Relaxed structures: Fm-3m NbN(100) on Pnma PbCl2(100)

4 cells of NbN(100) on 1 of PbCl2(100), with [001] along [010]; the film is strained by +2.8% and +2.7% in the plane and −0.8% along its normal. The learned potential PET-MAD placed the film on the substrate, for up to three pairs of terminations. DFT then relaxed up to 6 Å on each side of the interface, with the rest of the substrate held and the rest of the film rigid, and the same atoms of each slab alone.

The interface (20 Cl, 24 N, 24 Nb and 10 Pb atoms), relaxed in r2SCAN+rVV10:
78
Lattice="4.524 0 0 0 9.0545 0 0 0 46.08" pbc="T T F"
Cl 3.401 5.973 7.063
Cl 1.135 8.734 7.91
Pb 1.153 5.901 8.729
Pb 3.387 0.974 9.185
Cl 3.391 3.805 9.706
Cl 3.395 7.614 10.667
Cl 1.133 1.461 11.083
Cl 1.13 5.219 11.96
Pb 1.131 8.178 12.672
Pb 3.393 3.651 12.855
Cl 3.393 0.679 13.579
Cl 3.393 5.996 14.492
Cl 1.131 3.058 14.819
Cl 1.131 8.376 15.732
Pb 1.131 5.404 16.456
Pb 3.393 0.876 16.638
Cl 3.393 3.848 17.362
Cl 3.393 7.586 18.275
Cl 1.131 1.469 18.602
Cl 1.131 5.206 19.515
Pb 1.131 8.178 20.239
Pb 3.371 3.872 20.492
Cl 3.393 0.736 21.042
Cl 3.397 6.125 22.087
Cl 1.178 3.087 22.469
Cl 1.119 8.484 23.359
Pb 3.142 1.415 23.75
Pb 1.045 5.893 24.691
Cl 3.298 4.268 25.412
Cl 0.999 1.781 25.602
N 1.045 4.224 27.904
N 3.338 6.465 27.891
N 3.313 1.924 27.968
Nb 3.263 4.132 28.037
Nb 1.035 6.555 28.033
N 1.058 8.732 27.977
Nb 1.106 2.039 28.067
Nb 3.372 8.648 28.133
Nb 3.184 2.1 30.136
Nb 1.181 4.138 30.09
N 3.44 4.342 30.136
N 1.157 6.386 30.124
Nb 3.417 6.601 30.107
N 0.936 1.875 30.167
Nb 0.913 8.629 30.18
N 3.18 8.877 30.16
N 3.458 1.849 32.311
Nb 1.221 2.1 32.287
Nb 3.158 4.087 32.289
N 0.912 4.324 32.289
N 3.205 6.373 32.29
Nb 0.933 6.615 32.289
Nb 3.473 8.611 32.28
N 1.198 8.864 32.327
N 1.057 1.956 34.449
Nb 3.319 1.956 34.449
Nb 1.057 4.22 34.449
N 3.319 4.22 34.449
N 1.057 6.483 34.449
Nb 3.319 6.483 34.449
Nb 1.057 8.747 34.449
N 3.319 8.747 34.449
N 3.329 1.97 36.593
N 1.067 4.234 36.593
N 3.329 6.498 36.593
N 1.067 8.761 36.593
Nb 1.068 1.97 36.742
Nb 3.33 4.233 36.742
Nb 1.068 6.497 36.742
Nb 3.33 8.761 36.742
Nb 3.325 1.963 38.659
Nb 1.063 4.227 38.659
Nb 3.325 6.491 38.659
Nb 1.063 8.754 38.659
N 1.065 1.964 38.92
N 3.327 4.228 38.92
N 1.065 6.492 38.92
N 3.327 8.755 38.92

The strained slab of Fm-3m NbN(100) alone (24 N and 24 Nb atoms), relaxed in r2SCAN+rVV10:
48
Lattice="4.524 0 0 0 9.0545 0 0 0 25.6" pbc="T T F"
N 3.347 1.848 7.266
N 1.086 4.129 7.26
N 3.348 6.373 7.26
N 1.085 8.652 7.269
Nb 1.129 1.929 7.54
Nb 3.304 4.053 7.539
Nb 1.041 6.446 7.539
Nb 3.392 8.572 7.54
Nb 3.226 1.966 9.536
Nb 1.207 4.007 9.531
Nb 3.471 6.492 9.532
Nb 0.962 8.534 9.537
N 0.955 1.741 9.557
N 3.479 4.231 9.555
N 1.218 6.269 9.555
N 3.216 8.758 9.556
N 3.502 1.753 11.693
Nb 1.253 1.983 11.702
Nb 3.184 3.989 11.698
N 0.935 4.22 11.691
N 3.197 6.281 11.691
Nb 0.923 6.512 11.7
Nb 3.515 8.52 11.7
N 1.241 8.749 11.693
N 1.081 1.848 13.846
Nb 3.343 1.848 13.846
Nb 1.081 4.112 13.846
N 3.343 4.112 13.846
N 1.081 6.375 13.846
Nb 3.343 6.375 13.846
Nb 1.081 8.639 13.846
N 3.343 8.639 13.846
N 3.353 1.863 15.991
N 1.091 4.126 15.991
N 3.353 6.39 15.991
N 1.091 8.653 15.991
Nb 1.092 1.862 16.139
Nb 3.354 4.125 16.139
Nb 1.092 6.389 16.139
Nb 3.354 8.653 16.139
Nb 3.349 1.856 18.056
Nb 1.087 4.119 18.056
Nb 3.349 6.383 18.056
Nb 1.087 8.646 18.056
N 1.089 1.857 18.317
N 3.351 4.12 18.317
N 1.089 6.384 18.317
N 3.351 8.648 18.317

The interface (20 Cl, 24 N, 24 Nb and 10 Pb atoms), relaxed in r2SCAN+rVV10:
78
Lattice="4.524 0 0 0 9.0545 0 0 0 48" pbc="T T F"
Cl 1.135 4.573 6.939
Pb 3.393 3.667 8.291
Cl 3.389 5.844 9.802
Cl 1.141 2.896 10.271
Cl 1.13 8.431 10.963
Pb 1.129 5.373 11.77
Pb 3.372 0.805 12.04
Cl 3.388 3.852 12.751
Cl 3.393 7.586 13.66
Cl 1.131 1.469 13.987
Cl 1.131 5.206 14.9
Pb 1.131 8.178 15.624
Pb 3.393 3.651 15.806
Cl 3.393 0.679 16.53
Cl 3.393 5.996 17.443
Cl 1.131 3.058 17.77
Cl 1.131 8.376 18.683
Pb 1.131 5.404 19.407
Pb 3.393 0.876 19.59
Cl 3.393 3.848 20.314
Cl 3.393 7.586 21.227
Cl 1.131 1.444 21.599
Cl 1.13 5.199 22.517
Pb 1.132 8.171 23.183
Pb 3.39 3.511 23.384
Cl 3.394 0.352 24.351
Cl 1.129 2.754 25.034
Cl 3.39 5.716 25.358
Pb 1.126 4.652 27.025
Cl 3.394 2.952 27.576
N 1.178 7.635 29.833
N 3.444 0.748 29.92
N 1.165 3.004 30.042
N 3.434 5.38 30.039
Nb 3.354 2.875 30.144
Nb 1.206 0.752 30.182
Nb 1.125 5.546 30.193
Nb 3.458 7.629 30.185
Nb 1.053 7.503 32.146
N 1.019 0.704 32.208
Nb 3.292 0.919 32.164
Nb 1.29 2.96 32.234
N 3.535 3.166 32.22
N 1.257 5.209 32.229
N 3.304 7.696 32.203
Nb 3.529 5.444 32.277
N 3.524 0.683 34.346
Nb 3.212 2.909 34.34
N 1.262 7.658 34.329
Nb 1.27 0.907 34.38
N 0.968 3.156 34.392
N 3.239 5.176 34.41
Nb 0.954 5.439 34.368
Nb 3.532 7.429 34.366
N 1.115 0.782 36.516
Nb 3.377 0.782 36.516
Nb 1.115 3.046 36.516
N 3.377 3.046 36.516
N 1.115 5.309 36.516
Nb 3.377 5.309 36.516
Nb 1.115 7.573 36.516
N 3.377 7.573 36.516
N 3.387 0.797 38.661
N 1.125 3.06 38.661
N 3.387 5.324 38.661
N 1.125 7.588 38.661
Nb 1.126 0.796 38.809
Nb 3.388 3.059 38.809
Nb 1.126 5.323 38.809
Nb 3.388 7.587 38.809
Nb 3.382 0.79 40.726
Nb 1.121 3.053 40.726
Nb 3.382 5.317 40.726
Nb 1.121 7.581 40.726
N 1.123 0.791 40.987
N 3.385 3.054 40.987
N 1.123 5.318 40.987
N 3.385 7.582 40.987
